Relaxed structures: amorphous Si75Zr25 oxynitride with 62% N

A learned potential made each cell by melting and quenching, and DFT then relaxed it at 0 K.

A cell of the glass, with its volume free (N38O23Si30Zr10), relaxed in r2SCAN+rVV10:
101
Lattice="10.6628 0 0 0 10.6628 0 0 0 10.6628" pbc="T T T"
O 0.538 5.659 0.845
Si 0.09 7.264 0.816
Si 5.506 9.711 0.775
N 1.424 0.495 0.854
N 6.866 8.623 0.931
O 3.642 2.216 1.007
N 6.823 3.661 1.028
Zr 10.064 0.775 1.126
N 1.145 3.198 1.059
Si 3.853 6.449 1.14
Zr 4.771 3.826 1.298
N 5.46 6.139 1.406
Si 2.181 1.846 1.566
N 3.085 5.077 1.72
N 8.216 6.154 1.72
O 3.244 7.891 1.671
Si 6.787 7.117 1.808
Si 1.47 4.703 1.882
O 9.984 9.661 1.93
Si 7.647 4.613 2.073
O 9.079 3.743 2.32
N 4.824 10.071 2.34
N 0.097 7.405 2.534
Si 3.491 9.049 2.789
N 10.282 1.382 3.084
Si 0.241 8.969 3.069
O 1.888 9.568 3.069
O 4.91 3.133 3.211
N 2.404 1.769 3.271
Zr 9.738 5.749 3.324
O 6.673 7.518 3.432
Si 9.132 2.478 3.452
N 0.897 4.696 3.496
N 7.212 4.886 3.804
Zr 5.993 0.48 3.923
N 7.486 1.987 3.865
Si 3.681 2.533 4.046
O 3.861 8.369 4.184
Zr 1.283 0.515 4.482
Si 6.454 6.306 4.491
O 10.581 9.604 4.557
Si 7.411 3.475 4.802
N 9.174 3.527 4.861
O 3.009 3.773 4.99
Si 1.682 4.94 5.009
N 4.92 5.984 5.033
N 4.58 1.439 5.052
O 9.701 6.66 5.057
Si 3.7 7.137 5.255
O 6.614 9.913 5.286
N 2.236 6.422 5.429
O 0.142 1.515 5.859
O 7.209 6.832 5.939
Si 10.211 3.039 6.069
O 6.557 3.671 6.147
N 2.591 10.634 6.198
Zr 4.656 4.322 6.334
Si 8.788 7.112 6.26
N 0.623 4.316 6.392
O 8.767 8.724 6.502
Si 3.928 1.053 6.585
O 4.162 8.11 6.598
Zr 9.324 0 6.672
Zr 6.556 9.143 7.166
Si 3.29 9.391 7.157
O 9.234 2.541 7.304
N 3.876 2.58 7.311
N 4.709 10.413 7.649
N 9.397 6.371 7.714
N 7.639 0.144 7.822
Si 0.131 5.231 7.794
O 3.982 5.365 7.84
O 10.607 10.067 8.012
N 1.345 6.243 8.352
N 2.337 8.949 8.495
Zr 0.298 8.055 8.607
Si 9.458 2.748 8.907
Si 2.822 5.646 8.907
N 7.374 7.993 8.876
Si 3.831 2.781 8.985
N 10.345 4.222 9.131
Si 8.292 6.541 9.137
Si 4.518 0.073 9.378
N 3.239 1.209 9.381
O 2.448 3.916 9.371
O 7.541 5.112 9.389
Zr 1.467 0.207 9.514
Si 7.534 0.669 9.494
N 0.12 1.848 9.568
N 7.94 2.384 9.575
N 5.171 3.486 9.706
Si 6.834 3.694 9.999
Si 0.895 3.367 10.05
N 3.37 6.656 10.135
Si 2.838 8.281 10.057
N 5.995 0.309 10.231
N 9.393 7.468 10.289
Si 8.089 8.759 10.342
N 4.144 9.362 10.354
N 8.665 10.379 10.356
N 1.135 8.319 10.53

A cell of the glass, with its volume free (N38O23Si30Zr10), relaxed in r2SCAN+rVV10:
101
Lattice="10.6888 0 0 0 10.6888 0 0 0 10.6888" pbc="T T T"
N 4.984 10.392 0.044
Si 1.817 5.322 0.102
N 0.925 3.787 0.177
O 10.151 10.371 0.242
Si 4.549 1.307 0.272
O 2.965 1.772 0.265
N 7.943 9.172 0.265
Zr 1.492 8.346 0.378
Si 9.32 1.087 0.498
O 5.996 4.632 0.472
N 3.705 7.865 0.494
Si 7.394 7.628 0.6
N 3.36 4.782 0.712
N 8.58 3.923 0.874
O 7.795 1.13 1.123
O 1.307 6.444 1.121
O 8.6 6.628 1.144
Si 10.275 3.561 1.165
Zr 6.584 10.203 1.615
Zr 6.636 3.067 1.737
N 10.233 1.925 1.784
N 5.277 1.351 1.888
Si 4.559 7.704 1.886
Si 8.726 5.267 2.004
N 6.318 7.837 1.955
N 1.491 9.256 2.259
N 10.293 4.755 2.433
Si 3.684 4.864 2.422
N 4.585 6.256 2.8
Zr 0.983 0.4 2.883
O 2.619 1.501 2.865
N 4.617 3.543 2.952
N 7.332 5.212 2.999
O 4.132 8.921 2.97
Si 4.194 1.85 3.123
Si 6.229 6.559 3.306
Si 9.503 2.006 3.516
N 7.981 2.736 3.517
Si 2.593 8.855 3.478
O 7.206 10.104 3.552
N 2.394 4.839 3.679
Si 0.625 4.529 3.763
N 9.759 0.337 3.895
N 0.079 2.951 4.341
Si 7.61 4.142 4.386
O 2.126 10.096 4.59
Si 8.406 10.254 4.65
N 2.294 7.678 4.684
N 4.502 1.638 4.779
N 6.378 6.942 4.903
N 0.464 5.726 4.964
Si 2.17 6.011 5.071
Zr 4.143 3.657 5.167
N 6.123 4.074 5.24
N 8.561 4.936 5.58
N 8.381 8.781 5.671
O 7.877 0.657 5.776
Si 1.777 8.932 5.755
Si 6.703 8.217 5.905
Si 0.389 2.804 6.05
O 2.042 2.613 6.097
N 5.557 9.439 6.148
Zr 5.862 0.853 6.166
Si 10.043 5.476 6.218
O 0.277 9.142 6.233
N 3.03 5.376 6.428
Zr 6.824 5.319 6.612
O 10.315 1.562 6.68
O 0.012 4.135 6.948
Si 9.582 8.561 6.919
O 2.794 8.938 6.972
O 4.799 2.776 7.241
N 10.002 6.871 7.291
Si 4.332 9.36 7.316
O 6.542 7.27 7.384
O 4.16 0.282 7.588
Zr 2.924 1.867 7.697
Zr 8.81 0.95 7.866
N 6.813 1.302 7.994
Si 2.98 5.291 8.165
N 7.011 4.082 8.307
N 9.132 9.596 8.257
Si 6.04 2.687 8.457
N 4.707 8.51 8.716
Si 5.59 7.087 8.823
O 1.401 1.672 8.949
N 4.587 5.641 8.869
Si 10.667 6.571 8.91
N 2.995 3.692 9
N 1.68 6.044 9.14
O 9.715 5.361 9.403
O 9.239 1.743 9.717
O 2.454 9.639 9.836
Zr 7.844 5.004 9.886
N 6.844 6.855 9.912
N 10.467 7.939 9.894
Si 9.354 9.206 9.937
N 5.251 2.616 10.011
Si 1.971 2.727 10.048
Si 3.988 9.176 10.131
Si 4.572 4.372 10.196

A cell of the glass, with its volume free (N38O23Si30Zr10), relaxed in r2SCAN+rVV10:
101
Lattice="10.7034 0 0 0 10.7034 0 0 0 10.7034" pbc="T T T"
Si 1.712 8.57 0.177
O 2.529 3.76 0.346
Si 5.885 6.268 0.333
N 9.787 6.674 0.272
N 5.27 7.9 0.394
Zr 6.145 1.743 0.509
Si 0.969 4.074 0.505
Si 9.346 2.009 0.591
N 0.598 9.545 1.147
O 0.22 2.704 1.235
N 2.599 7.697 1.306
O 8.155 8.357 1.343
N 2.823 0.381 1.678
O 5.302 0.354 1.656
O 0.69 5.141 1.662
N 6.286 5.61 1.835
Zr 4.22 9.107 1.843
N 8.516 1.374 1.912
Si 10.177 6.241 1.869
Zr 9.21 10.094 1.967
N 5.663 2.815 2.289
Si 1.484 10.311 2.409
N 8.871 5.89 2.845
Zr 7.174 7.305 2.751
Si 1.864 7.47 2.807
N 0.215 7.332 2.908
Zr 4.151 1.551 3.016
Si 0.682 2.607 2.988
Si 5.986 4.37 2.968
N 0.443 0.864 3.146
O 5.071 7.556 3.055
N 2.308 3.069 3.312
N 7.224 9.892 3.469
O 10.153 3.491 3.648
N 2.179 9.038 3.569
Zr 7.579 1.989 3.669
N 2.585 6.194 3.652
N 7.417 4.004 3.937
N 4.368 10.137 3.921
Si 8.981 4.704 4.05
N 4.65 4.879 4.001
Si 2.863 4.527 4.076
Si 4.212 6.577 4.083
N 9.648 9.573 4.06
Si 5.931 10.363 4.484
Si 10.283 0.365 4.596
O 7.913 7.594 4.578
N 5.786 1.375 4.686
Zr 10.141 7.431 4.787
Si 3.376 9.142 4.879
Si 8.044 9.242 4.939
N 8.974 1.326 5.104
N 4.162 7.674 5.398
N 9.48 5.49 5.508
O 0.734 0.371 5.716
O 2.479 4.512 5.695
N 6.556 9.574 5.903
O 0.767 8.404 6.216
Si 5.525 1.949 6.292
O 4.135 2.743 6.259
O 8.96 8.83 6.311
O 2.926 9.875 6.281
Si 1.354 9.911 6.661
O 6.823 2.774 6.757
Si 3.596 4.16 6.829
Zr 8.63 1.966 7.019
Zr 5.558 7.311 6.964
Si 8.815 5.665 7.088
O 7.38 6.433 7.06
N 4.732 5.383 7.191
O 5.295 0.729 7.338
Si 6.366 10.213 7.518
O 8.781 4.182 7.849
Zr 9.986 8.591 7.937
N 7.888 0.247 8.013
N 9.918 6.528 8.113
N 0.683 10.191 8.197
N 10.297 2.219 8.276
N 5.605 8.953 8.376
N 3.143 4.031 8.528
Si 4.177 5.432 8.797
O 3.936 7.106 8.852
Si 0.374 0.925 9.087
Si 9.64 3.567 9.138
Si 0.001 6.272 9.586
O 1.085 7.587 9.644
Si 4.561 8.477 9.636
N 8.748 8.881 9.553
Si 8.366 10.534 9.604
N 1.87 1.463 9.749
Si 2.988 2.826 9.745
N 0.258 4.564 9.744
O 5.045 5.173 10.146
O 7.264 6.567 10.168
N 3.218 9.52 10.224
N 9.787 0.613 10.326
N 4.269 1.769 10.277
N 8.56 3.152 10.389
O 7.147 0.098 10.613
Si 3.062 0.531 10.623
Si 8.437 7.607 10.568

A cell of the glass, with its volume free (N38O23Si30Zr10), relaxed in r2SCAN+rVV10:
101
Lattice="10.6358 0 0 0 10.6358 0 0 0 10.6358" pbc="T T T"
Si 8.795 4.327 0.265
N 10.564 10.398 0.25
N 2.854 10.107 0.444
Si 1.53 5.988 0.516
Si 8.49 7.434 0.489
N 2.205 4.425 0.581
O 6.845 7.442 0.63
O 5.688 10.602 0.739
N 10.109 3.267 0.829
Si 4.15 0.539 0.894
O 7.461 3.737 0.955
N 8.96 5.859 1.022
Si 1.248 3.141 1.079
Si 2.963 8.539 1.103
Si 9.204 10.238 1.202
Si 5.97 4.242 1.356
O 4.484 8.12 1.476
N 8.842 8.66 1.78
Si 5.84 7.376 1.921
O 0.951 6.116 2.09
N 3.706 1.14 2.418
Si 9.96 2.32 2.37
N 5.804 5.721 2.404
N 9.196 0.777 2.493
O 2.152 8.39 2.474
N 1.055 2.36 2.552
N 5.412 3.28 2.638
Zr 9.755 5.495 2.888
O 6.744 0.841 3.332
Si 2.271 1.428 3.276
N 6.403 8.245 3.308
Si 8.115 8.397 3.332
N 9.344 3.502 3.399
Si 5.099 4.65 3.55
O 3.399 4.997 3.645
O 1.553 0.07 3.75
Si 8.188 0.55 3.942
Zr 2.239 7.104 3.895
O 8.939 7.059 3.871
Zr 5.068 1.596 3.985
O 4.065 7.669 4.51
Si 5.277 8.775 4.555
N 8.345 9.54 4.597
N 2.755 2.323 4.705
O 0.387 5.769 4.737
Si 3.22 3.936 4.919
N 4.782 10.36 4.885
N 1.093 8.388 4.992
Si 9.15 3.214 5.066
N 4.962 3.892 5.239
Si 1.27 10.043 5.192
N 8.471 1.634 5.263
O 8.408 4.609 5.486
Zr 10.116 7.426 5.811
N 0.135 0.412 6.023
N 0.008 3.236 5.989
N 2.317 4.822 6.047
Si 0.562 4.819 6.126
O 6.034 8.686 6.118
Si 7.69 8.886 6.222
N 2.469 10.397 6.402
Si 9.203 0.772 6.585
Zr 1.659 1.81 6.556
N 8.225 7.334 6.568
O 4.592 1.823 6.939
Si 5.37 3.296 6.905
Zr 4.624 10.282 7.03
N 8.386 10.043 7.216
N 10.406 5.844 7.313
N 6.967 3.341 7.381
Zr 8.173 5.356 7.368
Si 2.806 4.774 7.659
Si 1.826 9.544 7.815
N 0.477 8.393 7.915
N 4.458 4.399 8.01
N 9.285 1.621 8.121
N 1.918 3.401 8.242
O 2.486 6.223 8.273
N 3.308 8.88 8.26
Si 7.882 2.609 8.591
N 1.176 0.259 8.696
O 5.898 10.299 8.671
O 6.873 5.763 8.773
Si 10.542 6.968 8.768
Zr 9.711 9.82 8.93
Si 3.26 7.434 9.096
Zr 0.116 2.734 9.176
N 8.887 3.94 9.221
Si 5.39 5.406 9.212
O 4.742 6.878 9.302
N 9.24 7.771 9.607
O 7 1.806 9.693
Zr 3.451 3.26 9.907
O 0.45 5.883 9.903
Si 6.569 0.255 10.013
O 4.269 1.574 10.27
Si 1.467 0.285 10.416
O 8.089 10.303 10.483
N 1.665 1.986 10.562
N 5.106 4.448 10.556
N 2.413 7.371 10.627

A cell of the glass, with its volume free (N38O23Si30Zr10), relaxed in r2SCAN+rVV10:
101
Lattice="10.7859 0 0 0 10.7859 0 0 0 10.7859" pbc="T T T"
Zr 9.504 8.962 0.086
N 4.195 8.438 0.181
O 6.061 6.017 0.359
O 7.727 8.271 0.352
Si 4.487 10.026 0.423
N 3.436 0.48 0.599
N 1.262 9.332 0.686
Si 1.761 0.195 0.834
Si 0.551 2.355 0.822
O 1.362 3.81 0.929
N 9.657 2.77 0.968
Zr 7.469 0.373 1.287
O 5.013 3.225 1.318
Si 6.642 3.09 1.375
N 1.538 6.771 1.437
N 7.701 4.437 1.465
O 9.192 10.296 1.797
N 9.981 7.918 1.911
N 1.108 1.262 2.039
Si 1.295 5.137 1.966
Si 6.827 5.873 1.954
Si 0.856 8.263 1.962
Si 9.124 3.86 2.287
N 10.364 5.06 2.455
N 7.019 1.965 2.567
O 5.474 5.522 2.724
N 6.74 9.809 2.79
Si 9.606 6.567 2.887
N 7.914 6.794 2.874
Zr 4.334 3.938 3.149
N 2.4 4.838 3.245
Zr 8.548 8.993 3.272
Si 1.631 1.862 3.535
O 1.034 8.93 3.458
N 3.294 2.125 3.719
O 4.226 10.355 3.772
N 8.674 3.628 3.912
Si 5.615 9.515 4.02
Si 7.266 2.655 4.14
O 0.583 2.9 4.1
O 5.069 7.97 4.068
N 10.349 6.846 4.426
O 2.446 7.206 4.548
Si 3.469 0.713 4.596
N 5.802 3.401 4.609
O 1.725 0.539 4.674
Si 0.931 7.841 4.719
Si 2.581 5.589 4.756
Zr 10.402 4.455 4.919
N 9.159 10.112 5.018
O 7.556 1.501 5.213
N 4.223 5.5 5.329
Si 4.718 7.161 5.441
N 6.331 9.868 5.589
Si 7.771 0.033 5.817
N 1.442 5.257 5.916
Zr 0.125 10.587 5.857
Si 5.223 4.16 5.987
O 3.947 0.586 6.13
N 1.075 8.796 6.172
N 6.199 7.241 6.341
O 10.021 3.16 6.416
N 3.985 8.412 6.579
N 4.146 3.197 6.898
Si 5.716 8.828 6.856
O 6.435 4.687 6.969
Si 2.422 8.64 7.256
Si 4.362 1.538 7.365
N 8.098 0.25 7.472
Si 1.324 5.744 7.523
Si 6.434 6.177 7.626
N 0.136 0.64 7.848
N 10.409 5.645 7.751
Zr 10.581 3.591 8.164
O 2.024 7.193 8.153
N 5.617 1.094 8.393
Si 3.239 3.495 8.364
N 1.801 4.355 8.432
O 7.845 6.53 8.437
N 6.265 9.159 8.392
O 2.263 9.861 8.439
N 2.986 1.705 8.514
Si 9.307 0.657 8.57
Si 1.62 0.648 8.783
N 5.255 6.402 8.817
Si 6.875 10.701 8.818
Si 9.328 6.122 8.936
O 9.28 2.257 9.133
N 4.432 3.784 9.568
O 9.102 4.567 9.656
O 10.014 7.293 9.803
N 8.482 10.639 9.865
Si 4.821 5.366 10.078
Zr 6.085 7.97 10.083
Zr 4.847 1.864 10.219
N 0.999 1.162 10.349
Si 8.591 3.125 10.415
Zr 2.446 7.474 10.495
N 7.055 2.41 10.651
O 3.414 5.817 10.74
N 5.958 10.58 10.671

A cell of the glass, with its volume free (N36O24Si29Zr10), relaxed in r2SCAN+rVV10:
99
Lattice="10.5536 0 0 0 10.5536 0 0 0 10.5536" pbc="T T T"
Si 10.401 4.327 0.106
Zr 2.893 5.939 0.053
O 9.256 8.026 0.094
O 8.99 5.226 0.283
O 6.24 9.057 0.276
O 5.065 5.285 0.603
O 1.893 1.29 0.925
Si 8.882 6.721 1.043
Si 2.182 10.176 1.244
N 7.258 6.718 1.376
N 0.782 9.158 1.479
N 3.019 4.384 1.638
N 0.169 3.823 1.724
O 5.693 0.722 1.828
N 7.855 2.718 1.768
Si 6.218 9.719 1.807
O 7.877 9.972 1.771
N 2.347 7.021 1.961
Si 4.669 4.658 2.095
Si 1.738 3.592 2.287
N 9.89 6.801 2.441
Si 0.887 7.657 2.502
Si 6.424 2.061 2.575
O 3.129 9.971 2.566
Si 9.278 3.211 2.689
N 5.236 3.249 2.843
Si 6.443 7.033 2.774
N 5.621 8.514 2.825
N 5.126 5.963 3.238
Zr 8.776 0.215 3.382
N 10.013 1.807 3.372
Zr 3.62 7.608 3.512
N 2.027 2.749 3.676
Si 9.102 6.043 3.835
N 8.907 4.35 3.882
N 7.08 1.333 3.965
O 7.553 6.788 4.015
O 9.721 9.246 4.15
Si 3.143 10.471 4.182
N 1.306 7.876 4.294
Si 0.832 1.759 4.353
N 1.472 0.183 4.535
O 4.142 1.151 4.452
Zr 3.941 3.029 4.576
O 1.93 5.214 4.935
N 3.698 9.162 4.959
Si 0.563 9.323 4.963
N 9.932 6.19 5.286
Si 1.019 6.48 5.372
Zr 5.86 6.213 5.465
Si 7.256 1.268 5.601
O 8.709 0.43 5.669
N 3.839 6.733 5.686
O 0.402 2.27 5.891
N 5.097 4.321 6.094
Zr 9.484 4.292 6.092
O 6.233 0.243 6.275
O 7.437 2.751 6.344
Si 4.035 8.309 6.347
O 7.521 5.505 6.432
O 2.914 2.816 6.482
N 5.712 8.12 6.706
N 0.196 9.355 6.686
Zr 3.087 5.063 6.845
Si 9.302 10.291 7.08
Si 1.461 2.623 7.189
Si 6.137 3.503 7.222
N 1.262 6.755 7.164
N 0.932 4.203 7.314
Si 6.339 9.544 7.329
O 5.306 2.198 7.688
Si 1.309 8.412 7.696
N 2.979 8.834 7.652
O 9.606 1.173 7.831
N 7.98 9.592 7.905
N 9.396 5.375 7.991
Si 7.771 5.63 8.07
Si 0.476 5.535 8.247
N 6.821 4.287 8.598
N 5.223 10.088 8.621
N 1.466 1.694 8.715
O 3.439 5.227 8.725
O 7.251 6.949 8.832
Si 5.361 1.234 8.988
O 0.803 8.428 9.246
Si 3.814 9.094 9.165
Si 10.345 1.452 9.263
N 6.893 1.419 9.746
O 4.085 1.849 9.834
Si 2.604 1.214 9.941
N 9.744 2.925 9.881
N 0.935 5.39 9.91
Zr 7.79 10.127 9.925
N 4.048 7.63 9.986
N 9.885 0.035 10.122
Zr 7.724 3.19 10.242
N 2.865 10.082 10.211
Zr 5.925 6.966 10.281
Si 10.531 9.074 10.506
